Relaxed structures from a DFT study of these cases:
- the reaction MoCl5 → MoCl4* + Cl* at a full inhibitor layer of aniline (bound by aniline + OH* → C6H6N* + H2O; 4.2 per nm²), less one molecule per cell, on amorphous HfO2 with 6.7 OH per nm²
- MoCl5 adsorbed on a full inhibitor layer of aniline (bound by aniline + OH* → C6H6N* + H2O; 4.2 per nm²), less one molecule per cell, on amorphous HfO2 with 6.7 OH per nm²
- the reaction O-H* + MoCl5 → O-MoCl4* + HCl at a full inhibitor layer of aniline (bound by aniline + OH* → C6H6N* + H2O; 4.2 per nm²) on amorphous HfO2 with 6.7 OH per nm²
- the reaction O-H* + MoCl5 → O-MoCl4* + HCl at a full inhibitor layer of aniline (bound by aniline + OH* → C6H6N* + H2O; 4.2 per nm²), less one molecule per cell, on amorphous HfO2 with 6.7 OH per nm²
- the reaction [C6H6N]* + MoCl5 → Cl* + [C6H6N]MoCl4 at a full inhibitor layer of aniline (bound by aniline + OH* → C6H6N* + H2O; 4.2 per nm²), less one molecule per cell, on amorphous HfO2 with 6.7 OH per nm²
- the reaction [C6H6N]* + MoCl5 → Cl* + [C6H6N]MoCl4 at a full inhibitor layer of aniline (bound by aniline + OH* → C6H6N* + H2O; 4.2 per nm²) on amorphous HfO2 with 6.7 OH per nm²
- MoCl5 adsorbed on a full inhibitor layer of aniline (bound by aniline + OH* → C6H6N* + H2O; 4.2 per nm²) on amorphous HfO2 with 6.7 OH per nm²
- the reaction MoCl5 → MoCl4* + Cl* at a full inhibitor layer of aniline (bound by aniline + OH* → C6H6N* + H2O; 4.2 per nm²) on amorphous HfO2 with 6.7 OH per nm²

They can include metastable forms and reference structures, such as a clean host or a free molecule. Learned potentials proposed many of the starting structures, and made any amorphous part.

A slab (C30Cl5H39Hf28MoN5O58, net moment 1 μB), relaxed in r2SCAN+rVV10 with the first 49 atoms held:
166
Lattice="11.0452 0 0 -0.3012 10.8186 0 0 0 32.5" pbc="T T F"
H 3.936 6.808 6
O 4.147 7.473 6.655
H 0.503 1.544 7.021
H 2.618 3.776 7.005
O 1.034 0.885 7.479
O 1.971 3.436 7.627
H 6.892 8.544 7.691
O 1.544 9.102 7.869
O 9.528 8.735 8.066
Hf 3.057 7.979 8.209
H 4.377 10.627 8.22
O 2.018 6.307 8.3
O 4.565 9.685 8.312
O 6.901 8.257 8.61
Hf -0.088 9.996 8.559
O 10.165 4.413 8.75
Hf 2.333 1.742 8.914
O 4.261 1.958 8.916
Hf 1.026 4.792 8.981
H 6.879 6.044 8.958
O 9.872 0.572 9.287
O 6.962 5.309 9.578
O 7.571 2.533 9.751
Hf 8.725 8.243 9.782
O 1.72 0.124 9.932
Hf 5.617 9.168 10.042
O 1.548 3.061 10.13
Hf 8.717 4.309 10.109
O 3.958 7.954 10.117
Hf 5.618 2.347 10.356
O 9.403 6.454 10.389
O 10.53 9.066 10.431
O 5.564 0.263 10.567
Hf 8.797 1.012 10.78
O 7.66 9.826 10.836
O 0.983 5.385 10.872
O 5.046 4.194 10.951
O 6.887 7.56 10.973
O 9.74 2.813 11.216
Hf 6.206 5.764 11.69
O 1.466 8.172 11.661
Hf 0.733 10.249 11.7
Hf -0.152 6.857 11.828
Hf 0.517 3.438 11.92
O 7.726 4.499 11.956
O 4.279 2.079 12.061
O 6.846 1.814 12.203
Hf 3.387 7.977 12.179
O 5.192 9.052 12.168
O 9.962 0.186 12.262
O 1 1.493 12.345
O 4.176 6.125 12.351
Hf 5.158 0.295 12.648
O 10.277 5.036 12.581
O 2.79 10.181 12.555
Hf 4.045 3.953 12.812
O 9.399 8.109 12.789
Hf 7.38 8.698 12.754
O 2.075 4.031 13.158
O 6.745 6.893 13.474
O 6.7 10.462 13.509
Hf 7.474 3.153 13.572
O 5.802 4.342 13.614
O 0.434 9.917 13.725
O 0.371 6.87 13.908
Hf 10.775 1.071 13.983
O -0.054 3.153 14.19
O 8.85 1.756 14.295
O 2.996 8.096 14.267
O 4.457 0.032 14.562
Hf 10.229 5.144 14.561
O 3.874 2.83 14.833
O 8.28 4.702 14.82
Hf 10.141 8.619 14.751
Hf 2.227 10.078 14.776
O 6.489 1.902 14.944
O 7.936 8.757 14.867
H 5.684 4.986 14.984
O 1.584 1.236 15.063
Hf 1.869 3.341 15.103
Hf 7.9 0.159 15.173
O 3.214 5.249 15.213
Hf 7.472 6.668 15.369
Hf 1.876 6.813 15.383
O 9.617 10.546 15.378
O 9.481 6.823 15.589
O 0.752 5.025 15.789
O 0.939 8.632 15.846
Hf 4.857 1.48 15.923
O 5.796 5.413 15.91
H 7.511 3.546 16.64
O 6.527 0.153 16.72
N 3.087 10.691 16.851
Hf 4.149 4.84 16.981
H 0.771 0.42 17.143
H 3.832 10.045 17.123
O 2.532 3.476 17.16
N 6.873 7.485 17.223
N 2.816 6.712 17.422
H 5.883 7.389 17.418
H 3.537 7.437 17.463
H 6.336 10.455 17.541
H 9.474 7.999 17.556
N 5.126 2.885 17.686
C 7.546 3.326 17.697
H 2.225 2.843 17.826
H 9.641 3.75 17.849
C 2.731 0.325 18.024
C 1.37 0.648 18.014
H 0.589 5.389 18.045
C 7.429 8.379 18.119
C 8.815 8.601 18.17
H 4.446 2.568 18.381
C 6.38 2.959 18.371
C 8.746 3.447 18.388
C 1.998 6.924 18.569
H 6.048 5.943 18.697
N 5.093 5.598 18.778
C 0.85 6.15 18.77
C 6.624 9.085 19.04
C 0.774 1.24 19.125
H 10.76 1.469 19.088
H 5.557 8.869 19.082
C 9.36 9.495 19.078
H 10.437 9.608 19.109
C 3.452 0.55 19.209
H 4.504 0.272 19.255
H 3.213 8.515 19.362
C 2.322 7.909 19.505
H 2.879 4.419 19.626
C 6.449 2.697 19.741
C 8.807 3.197 19.755
C 0.059 6.361 19.892
C 7.184 9.983 19.943
H 10.209 5.765 20.027
C 8.555 10.206 19.961
C 4.688 5.534 20.07
C 2.848 1.127 20.318
C 1.506 1.494 20.278
H 5.548 2.433 20.285
H 9.741 3.3 20.294
C 7.651 2.814 20.426
C 3.478 4.878 20.407
C 1.53 8.112 20.626
H 9.283 0.071 20.683
H 6.55 10.491 20.658
C 0.395 7.334 20.827
H 6.387 6.602 20.875
C 5.456 6.101 21.12
H 3.415 1.289 21.225
H 1.039 1.931 21.153
H 1.806 8.876 21.343
H 7.675 2.607 21.49
C 3.045 4.824 21.712
H 10.816 7.498 21.696
H 2.117 4.32 21.952
Cl 4.476 9.561 22.212
C 5.01 6.042 22.423
C 3.802 5.411 22.732
Cl 5.312 2.558 23.184
H 5.599 6.495 23.21
Cl 7.458 0.132 23.414
Mo 5.14 0.379 23.747
H 3.455 5.37 23.756
Cl 2.807 0.642 23.942
Cl 5.005 10.54 25.874

A slab (C30Cl5H39Hf28MoN5O58, net moment 1 μB), relaxed in r2SCAN+rVV10 with the first 49 atoms held:
166
Lattice="11.0452 0 0 -0.3012 10.8186 0 0 0 32.5" pbc="T T F"
H 3.936 6.808 6
O 4.147 7.473 6.655
H 0.503 1.544 7.021
H 2.618 3.776 7.005
O 1.034 0.885 7.479
O 1.971 3.436 7.627
H 6.892 8.544 7.691
O 1.544 9.102 7.869
O 9.528 8.735 8.066
Hf 3.057 7.979 8.209
H 4.377 10.627 8.22
O 2.018 6.307 8.3
O 4.565 9.685 8.312
O 6.901 8.257 8.61
Hf -0.088 9.996 8.559
O 10.165 4.413 8.75
Hf 2.333 1.742 8.914
O 4.261 1.958 8.916
Hf 1.026 4.792 8.981
H 6.879 6.044 8.958
O 9.872 0.572 9.287
O 6.962 5.309 9.578
O 7.571 2.533 9.751
Hf 8.725 8.243 9.782
O 1.72 0.124 9.932
Hf 5.617 9.168 10.042
O 1.548 3.061 10.13
Hf 8.717 4.309 10.109
O 3.958 7.954 10.117
Hf 5.618 2.347 10.356
O 9.403 6.454 10.389
O 10.53 9.066 10.431
O 5.564 0.263 10.567
Hf 8.797 1.012 10.78
O 7.66 9.826 10.836
O 0.983 5.385 10.872
O 5.046 4.194 10.951
O 6.887 7.56 10.973
O 9.74 2.813 11.216
Hf 6.206 5.764 11.69
O 1.466 8.172 11.661
Hf 0.733 10.249 11.7
Hf -0.152 6.857 11.828
Hf 0.517 3.438 11.92
O 7.726 4.499 11.956
O 4.279 2.079 12.061
O 6.846 1.814 12.203
Hf 3.387 7.977 12.179
O 5.192 9.052 12.168
O 9.964 0.185 12.26
O 1.002 1.492 12.346
O 4.176 6.125 12.35
Hf 5.155 0.294 12.649
O 10.275 5.036 12.579
O 2.791 10.181 12.556
Hf 4.047 3.955 12.812
O 9.399 8.11 12.789
Hf 7.379 8.697 12.755
O 2.077 4.032 13.157
O 6.744 6.891 13.473
O 6.696 10.462 13.511
Hf 7.473 3.152 13.572
O 5.802 4.342 13.614
O 0.435 9.916 13.726
O 0.372 6.871 13.906
Hf 10.773 1.07 13.981
O -0.055 3.151 14.183
O 8.849 1.754 14.293
O 2.996 8.099 14.268
O 4.451 0.039 14.564
Hf 10.228 5.143 14.557
O 3.872 2.83 14.838
O 8.281 4.695 14.826
Hf 10.139 8.619 14.752
Hf 2.224 10.079 14.781
O 6.49 1.907 14.947
O 7.933 8.753 14.867
H 5.675 4.986 14.999
O 1.577 1.234 15.073
Hf 1.869 3.338 15.098
Hf 7.9 0.157 15.174
O 3.22 5.254 15.213
Hf 7.472 6.658 15.368
Hf 1.876 6.813 15.38
O 9.616 10.545 15.373
O 9.481 6.819 15.584
O 0.754 5.021 15.775
O 0.942 8.632 15.847
Hf 4.86 1.481 15.927
O 5.792 5.41 15.922
O 6.524 0.157 16.715
H 7.483 3.536 16.671
N 3.105 10.689 16.862
Hf 4.128 4.84 16.988
H 3.854 10.033 17.098
H 0.857 0.634 17.211
O 2.514 3.483 17.161
N 6.906 7.465 17.231
N 2.774 6.672 17.435
H 5.917 7.369 17.435
H 3.49 7.399 17.522
H 9.502 8.058 17.517
H 6.33 10.46 17.539
N 5.098 2.873 17.709
C 7.515 3.319 17.729
H 2.231 2.825 17.815
H 9.605 3.762 17.888
H 0.526 5.326 17.988
C 2.799 0.297 18.069
C 1.47 0.738 18.096
C 7.452 8.398 18.09
C 8.83 8.669 18.108
H 4.416 2.547 18.399
C 6.349 2.944 18.399
C 8.711 3.453 18.424
H 6.081 5.921 18.647
C 1.907 6.872 18.552
C 0.756 6.094 18.715
N 5.115 5.616 18.763
C 6.639 9.106 19
C 9.354 9.633 18.955
H 10.426 9.787 18.961
H 5.588 8.836 19.092
H 10.94 1.612 19.246
H 4.563 0.004 19.28
C 3.538 0.367 19.261
C 0.929 1.285 19.258
H 3.101 8.449 19.397
C 2.196 7.857 19.496
H 2.831 4.624 19.691
C 6.415 2.68 19.769
C 8.767 3.213 19.794
C -0.082 6.318 19.801
C 7.174 10.079 19.836
C 8.534 10.366 19.805
H 10.061 5.724 19.903
C 4.811 5.44 20.071
H 5.517 2.396 20.308
H 9.696 3.336 20.338
C 2.985 0.886 20.424
C 1.679 1.37 20.425
H 9.249 0.297 20.467
C 7.613 2.818 20.458
C 3.57 4.867 20.45
H 6.52 10.597 20.526
C 1.36 8.067 20.582
C 0.212 7.3 20.74
H 6.691 6.208 20.814
C 5.74 5.766 21.094
H 3.581 0.901 21.33
H 1.247 1.778 21.33
H 1.622 8.827 21.309
H 7.633 2.624 21.523
H 10.596 7.471 21.58
C 3.284 4.635 21.776
Cl 4.526 8.887 21.83
H 2.328 4.206 22.049
C 5.444 5.509 22.416
C 4.218 4.948 22.77
Cl 7.636 8.382 22.776
Cl 5.834 0.88 23.08
H 6.166 5.758 23.184
Mo 5.912 9.527 23.658
H 3.988 4.759 23.811
Cl 4.501 8.45 25.029
Cl 7.213 10.238 25.443

A slab (C30Cl5H39Hf28MoN5O58, net moment 1 μB), relaxed in r2SCAN+rVV10 with the first 49 atoms held:
166
Lattice="11.0452 0 0 -0.3012 10.8186 0 0 0 32.5" pbc="T T F"
H 3.936 6.808 6
O 4.147 7.473 6.655
H 0.503 1.544 7.021
H 2.618 3.776 7.005
O 1.034 0.885 7.479
O 1.971 3.436 7.627
H 6.892 8.544 7.691
O 1.544 9.102 7.869
O 9.528 8.735 8.066
Hf 3.057 7.979 8.209
H 4.377 10.627 8.22
O 2.018 6.307 8.3
O 4.565 9.685 8.312
O 6.901 8.257 8.61
Hf -0.088 9.996 8.559
O 10.165 4.413 8.75
Hf 2.333 1.742 8.914
O 4.261 1.958 8.916
Hf 1.026 4.792 8.981
H 6.879 6.044 8.958
O 9.872 0.572 9.287
O 6.962 5.309 9.578
O 7.571 2.533 9.751
Hf 8.725 8.243 9.782
O 1.72 0.124 9.932
Hf 5.617 9.168 10.042
O 1.548 3.061 10.13
Hf 8.717 4.309 10.109
O 3.958 7.954 10.117
Hf 5.618 2.347 10.356
O 9.403 6.454 10.389
O 10.53 9.066 10.431
O 5.564 0.263 10.567
Hf 8.797 1.012 10.78
O 7.66 9.826 10.836
O 0.983 5.385 10.872
O 5.046 4.194 10.951
O 6.887 7.56 10.973
O 9.74 2.813 11.216
Hf 6.206 5.764 11.69
O 1.466 8.172 11.661
Hf 0.733 10.249 11.7
Hf -0.152 6.857 11.828
Hf 0.517 3.438 11.92
O 7.726 4.499 11.956
O 4.279 2.079 12.061
O 6.846 1.814 12.203
Hf 3.387 7.977 12.179
O 5.192 9.052 12.168
O 9.964 0.186 12.261
O 1.001 1.493 12.345
O 4.176 6.125 12.35
Hf 5.158 0.295 12.649
O 10.276 5.036 12.58
O 2.79 10.181 12.556
Hf 4.046 3.953 12.812
O 9.4 8.11 12.79
Hf 7.38 8.697 12.755
O 2.076 4.033 13.156
O 6.746 6.891 13.475
O 6.7 10.462 13.506
Hf 7.474 3.154 13.571
O 5.802 4.345 13.614
O 0.434 9.916 13.726
O 0.373 6.87 13.907
Hf 10.775 1.071 13.982
O -0.053 3.153 14.188
O 8.851 1.758 14.291
O 2.996 8.096 14.268
O 4.457 0.033 14.562
Hf 10.23 5.143 14.56
O 3.874 2.828 14.829
O 8.28 4.7 14.822
Hf 10.14 8.62 14.754
Hf 2.227 10.079 14.778
O 6.49 1.904 14.941
O 7.933 8.755 14.869
H 5.675 4.992 14.986
O 1.583 1.236 15.064
Hf 1.87 3.342 15.1
Hf 7.9 0.161 15.169
O 3.214 5.247 15.216
Hf 7.473 6.662 15.371
Hf 1.876 6.813 15.383
O 9.616 10.547 15.376
O 9.481 6.82 15.584
O 0.752 5.026 15.787
O 0.941 8.631 15.848
Hf 4.858 1.482 15.924
O 5.789 5.417 15.912
H 7.502 3.545 16.649
O 6.526 0.153 16.711
N 3.098 10.694 16.854
Hf 4.143 4.839 16.986
H 3.845 10.042 17.108
H 0.814 0.541 17.155
O 2.526 3.477 17.158
N 6.902 7.464 17.241
N 2.817 6.701 17.423
H 5.906 7.413 17.425
H 3.536 7.428 17.468
H 6.349 10.466 17.539
H 9.514 7.91 17.573
N 5.114 2.878 17.694
C 7.535 3.326 17.706
H 2.242 2.817 17.81
H 9.628 3.762 17.863
C 2.758 0.303 18.045
C 1.413 0.689 18.043
H 0.576 5.394 18.04
C 7.48 8.369 18.111
C 8.871 8.556 18.157
H 4.438 2.556 18.391
C 6.371 2.951 18.378
C 8.733 3.456 18.4
C 2.013 6.894 18.586
H 6.036 5.981 18.7
N 5.092 5.606 18.789
C 0.855 6.134 18.78
C 6.693 9.13 19.002
C 9.438 9.486 19.013
H 10.517 9.578 19.037
H 5.623 8.934 19.062
C 3.477 0.431 19.245
C 0.832 1.237 19.185
H 10.832 1.522 19.15
H 4.52 0.12 19.281
H 3.267 8.437 19.41
C 2.365 7.847 19.544
H 2.874 4.413 19.622
C 6.437 2.689 19.747
C 8.79 3.214 19.769
C 7.273 10.073 19.845
C 8.647 10.271 19.846
C 0.075 6.335 19.912
H 10.214 5.753 20.039
C 4.759 5.395 20.083
H 5.542 2.407 20.294
H 9.72 3.331 20.313
C 2.885 0.948 20.39
C 1.559 1.373 20.36
C 7.634 2.825 20.437
C 3.559 4.711 20.411
H 9.391 0.175 20.517
H 6.642 10.656 20.505
C 1.582 8.039 20.673
H 6.519 6.347 20.911
C 0.432 7.282 20.865
C 5.609 5.803 21.146
H 3.469 1.023 21.3
H 1.094 1.777 21.251
H 1.878 8.784 21.402
H 7.647 2.627 21.502
C 3.247 4.433 21.721
H -0.187 7.439 21.739
H 2.331 3.905 21.954
Cl 4.72 9.257 22.092
C 5.285 5.511 22.452
C 4.109 4.82 22.753
Cl 5.369 1.526 22.998
H 5.942 5.838 23.247
Cl 8.382 0.425 23.26
Mo 6.064 10.273 23.637
H 3.863 4.59 23.78
Cl 7.171 8.228 23.931
Cl 5.309 10.385 25.723

A slab (C30H39Hf28N5O58), relaxed in r2SCAN+rVV10 with the first 49 atoms held:
160
Lattice="11.0452 0 0 -0.3012 10.8186 0 0 0 32.5" pbc="T T F"
H 3.936 6.808 6
O 4.147 7.473 6.655
H 0.503 1.544 7.021
H 2.618 3.776 7.005
O 1.034 0.885 7.479
O 1.971 3.436 7.627
H 6.892 8.544 7.691
O 1.544 9.102 7.869
O 9.528 8.735 8.066
Hf 3.057 7.979 8.209
H 4.377 10.627 8.22
O 2.018 6.307 8.3
O 4.565 9.685 8.312
O 6.901 8.257 8.61
Hf -0.088 9.996 8.559
O 10.165 4.413 8.75
Hf 2.333 1.742 8.914
O 4.261 1.958 8.916
Hf 1.026 4.792 8.981
H 6.879 6.044 8.958
O 9.872 0.572 9.287
O 6.962 5.309 9.578
O 7.571 2.533 9.751
Hf 8.725 8.243 9.782
O 1.72 0.124 9.932
Hf 5.617 9.168 10.042
O 1.548 3.061 10.13
Hf 8.717 4.309 10.109
O 3.958 7.954 10.117
Hf 5.618 2.347 10.356
O 9.403 6.454 10.389
O 10.53 9.066 10.431
O 5.564 0.263 10.567
Hf 8.797 1.012 10.78
O 7.66 9.826 10.836
O 0.983 5.385 10.872
O 5.046 4.194 10.951
O 6.887 7.56 10.973
O 9.74 2.813 11.216
Hf 6.206 5.764 11.69
O 1.466 8.172 11.661
Hf 0.733 10.249 11.7
Hf -0.152 6.857 11.828
Hf 0.517 3.438 11.92
O 7.726 4.499 11.956
O 4.279 2.079 12.061
O 6.846 1.814 12.203
Hf 3.387 7.977 12.179
O 5.192 9.052 12.168
O 9.959 0.187 12.264
O 1 1.492 12.348
O 4.177 6.126 12.35
Hf 5.152 0.293 12.648
O 10.276 5.036 12.581
O 2.79 10.183 12.552
Hf 4.046 3.956 12.815
O 9.397 8.108 12.79
Hf 7.377 8.697 12.756
O 2.074 4.033 13.157
O 6.745 6.892 13.474
O 6.695 10.461 13.513
Hf 7.475 3.153 13.568
O 5.806 4.34 13.612
O 0.433 9.918 13.723
O 0.37 6.869 13.909
Hf 10.771 1.07 13.984
O -0.056 3.151 14.186
O 8.846 1.753 14.305
O 2.995 8.102 14.265
O 4.447 0.035 14.565
Hf 10.23 5.145 14.561
Hf 10.143 8.615 14.748
O 3.871 2.833 14.816
O 8.285 4.699 14.821
Hf 2.219 10.074 14.78
O 6.485 1.905 14.947
O 7.932 8.753 14.872
H 5.701 4.961 14.998
O 1.574 1.233 15.079
Hf 1.87 3.34 15.099
Hf 7.897 0.153 15.177
O 3.227 5.266 15.206
Hf 7.473 6.663 15.372
Hf 1.885 6.805 15.377
O 9.616 10.541 15.377
O 9.484 6.825 15.598
O 0.754 5.013 15.787
O 0.94 8.639 15.841
Hf 4.848 1.488 15.915
O 5.818 5.387 15.922
H 7.556 3.389 16.62
O 6.512 0.155 16.715
N 3.095 10.682 16.867
Hf 4.157 4.848 16.999
O 2.56 3.449 17.145
H 3.854 10.04 17.11
H 0.819 0.514 17.225
N 6.868 7.466 17.226
N 2.743 6.678 17.432
H 5.94 7.181 17.52
H 3.501 7.36 17.52
H 9.393 8.306 17.484
H 6.279 10.42 17.513
N 5.148 2.871 17.685
C 7.573 3.264 17.693
H 9.67 3.67 17.835
H 2.177 2.926 17.863
H 0.442 5.438 17.989
C 2.79 0.316 18.059
C 1.442 0.697 18.091
C 7.335 8.412 18.107
C 8.678 8.825 18.112
H 4.457 2.586 18.383
C 6.388 2.98 18.376
C 8.764 3.435 18.388
C 1.864 6.959 18.514
N 5.069 5.617 18.738
H 6.08 5.715 18.7
C 0.682 6.23 18.687
C 9.125 9.795 18.992
H 10.176 10.052 18.984
H 5.448 8.651 19.127
C 6.474 9.008 19.059
H 4.592 0.186 19.233
C 3.549 0.493 19.23
C 0.906 1.308 19.221
H 10.906 1.599 19.213
H 3.075 8.55 19.294
C 2.157 7.984 19.414
H 2.781 4.585 19.635
C -0.174 6.531 19.739
C 6.434 2.857 19.768
C 8.801 3.325 19.774
H 9.949 5.97 19.844
C 6.936 9.98 19.94
C 8.262 10.397 19.903
C 4.643 5.6 20.055
H 5.515 2.678 20.317
H 9.728 3.48 20.314
C 3.001 1.082 20.361
C 1.679 1.518 20.358
C 3.412 5.021 20.406
C 7.626 3.032 20.456
C 1.302 8.275 20.465
H 8.919 0.344 20.58
C 0.129 7.549 20.636
H 6.253 10.408 20.666
H 6.393 6.571 20.844
C 5.43 6.133 21.091
H 1.555 9.078 21.148
H 3.613 1.217 21.246
H 1.256 1.995 21.234
H 10.493 7.787 21.443
H 7.629 2.958 21.538
C 2.97 5.013 21.719
H 2.002 4.582 21.95
C 4.99 6.105 22.405
C 3.753 5.557 22.732
H 5.619 6.524 23.183
H 3.41 5.545 23.759

A slab (C30Cl5H39Hf28MoN5O58, net moment 1 μB), relaxed in r2SCAN+rVV10 with the first 49 atoms held:
166
Lattice="11.0452 0 0 -0.3012 10.8186 0 0 0 32.5" pbc="T T F"
H 3.936 6.808 6
O 4.147 7.473 6.655
H 0.503 1.544 7.021
H 2.618 3.776 7.005
O 1.034 0.885 7.479
O 1.971 3.436 7.627
H 6.892 8.544 7.691
O 1.544 9.102 7.869
O 9.528 8.735 8.066
Hf 3.057 7.979 8.209
H 4.377 10.627 8.22
O 2.018 6.307 8.3
O 4.565 9.685 8.312
O 6.901 8.257 8.61
Hf -0.088 9.996 8.559
O 10.165 4.413 8.75
Hf 2.333 1.742 8.914
O 4.261 1.958 8.916
Hf 1.026 4.792 8.981
H 6.879 6.044 8.958
O 9.872 0.572 9.287
O 6.962 5.309 9.578
O 7.571 2.533 9.751
Hf 8.725 8.243 9.782
O 1.72 0.124 9.932
Hf 5.617 9.168 10.042
O 1.548 3.061 10.13
Hf 8.717 4.309 10.109
O 3.958 7.954 10.117
Hf 5.618 2.347 10.356
O 9.403 6.454 10.389
O 10.53 9.066 10.431
O 5.564 0.263 10.567
Hf 8.797 1.012 10.78
O 7.66 9.826 10.836
O 0.983 5.385 10.872
O 5.046 4.194 10.951
O 6.887 7.56 10.973
O 9.74 2.813 11.216
Hf 6.206 5.764 11.69
O 1.466 8.172 11.661
Hf 0.733 10.249 11.7
Hf -0.152 6.857 11.828
Hf 0.517 3.438 11.92
O 7.726 4.499 11.956
O 4.279 2.079 12.061
O 6.846 1.814 12.203
Hf 3.387 7.977 12.179
O 5.192 9.052 12.168
O 9.968 0.193 12.262
O 1.01 1.503 12.357
O 4.17 6.128 12.353
O 10.279 5.038 12.577
O 2.785 10.166 12.572
Hf 5.163 0.302 12.654
Hf 7.381 8.712 12.742
Hf 4.038 3.939 12.791
O 9.396 8.096 12.784
O 2.072 4.132 13.194
O 6.718 6.912 13.46
O 6.699 10.474 13.497
Hf 7.424 3.17 13.585
O 5.768 4.361 13.61
O 0.422 9.905 13.723
O 0.377 6.869 13.932
Hf 10.767 1.073 13.997
O -0.044 3.159 14.188
O 8.833 1.782 14.297
O 2.999 8.045 14.286
O 4.445 0.073 14.552
Hf 10.226 5.168 14.554
O 3.82 2.809 14.731
O 8.25 4.776 14.745
Hf 10.14 8.608 14.747
O 7.923 8.758 14.84
Hf 2.22 10.081 14.771
O 6.437 1.903 14.949
O 1.569 1.197 15.069
Hf 1.871 3.352 15.106
Hf 7.881 0.184 15.163
H 5.416 5.164 15.206
Hf 7.428 6.686 15.327
O 9.591 10.54 15.373
Hf 1.911 6.807 15.46
O 9.448 6.831 15.603
O 3.189 5.152 15.656
O 0.733 5.027 15.803
Hf 4.773 1.544 15.924
O 0.926 8.61 15.859
O 5.704 5.591 16.047
H 7.334 3.996 16.437
O 6.507 0.117 16.701
H 4.053 10.016 16.821
N 3.2 10.58 16.792
H 9.744 3.799 16.944
N 6.854 7.678 17.176
C 7.655 3.431 17.292
H 5.857 7.606 17.352
Cl 2.39 2.938 17.529
Hf 4.134 4.989 17.484
H 9.476 7.989 17.524
H 6.361 10.48 17.541
C 9.008 3.303 17.571
N 2.832 6.969 17.553
H 3.452 7.78 17.58
H 0.642 10.753 17.586
N 5.307 2.924 17.718
H 0.539 5.642 17.888
C 6.686 2.806 18.072
H 6.639 5.37 18.142
C 2.725 10.74 18.116
C 7.453 8.359 18.185
C 8.856 8.469 18.27
C 1.662 0.032 18.392
H 4.772 2.539 18.501
C 9.438 2.56 18.661
N 5.83 5.713 18.658
C 0.789 6.3 18.714
C 1.938 7.097 18.654
H 10.492 2.47 18.884
H 4.999 0.005 18.959
C 3.937 0.068 19.169
C 7.126 2.037 19.155
H 5.606 8.833 19.194
C 6.687 8.933 19.23
H 2.416 5.036 19.392
C 9.447 9.075 19.356
H 10.525 9.106 19.403
C 8.478 1.94 19.454
O 3.358 4.812 19.493
H 8.17 5.114 19.628
C 1.242 0.288 19.688
C 2.232 7.919 19.741
H 3.11 8.55 19.71
H 6.408 1.513 19.772
H 0.185 0.41 19.885
H 10.169 5.663 19.878
C 6.23 6.006 19.913
C -0.011 6.31 19.851
H 8.785 1.36 20.314
C 7.545 5.663 20.326
C 7.295 9.523 20.325
C 8.681 9.586 20.404
C 3.505 0.283 20.473
H 4.379 6.909 20.544
C 2.147 0.393 20.737
Cl 1.015 3.402 20.79
C 5.39 6.668 20.839
C 0.301 7.113 20.935
C 1.425 7.926 20.866
H 6.682 9.912 21.131
H 4.224 0.384 21.278
Cl 5.221 3.216 21.299
H 9.163 10.021 21.272
Mo 3.087 3.934 21.565
C 7.985 5.959 21.593
H 1.805 0.593 21.744
H 1.692 8.561 21.701
H 10.726 7.114 21.822
H 8.975 5.65 21.906
C 5.858 6.985 22.097
C 7.151 6.64 22.487
Cl 2.868 5.799 22.78
H 5.206 7.497 22.793
Cl 2.815 2.61 23.453
H 7.501 6.879 23.483
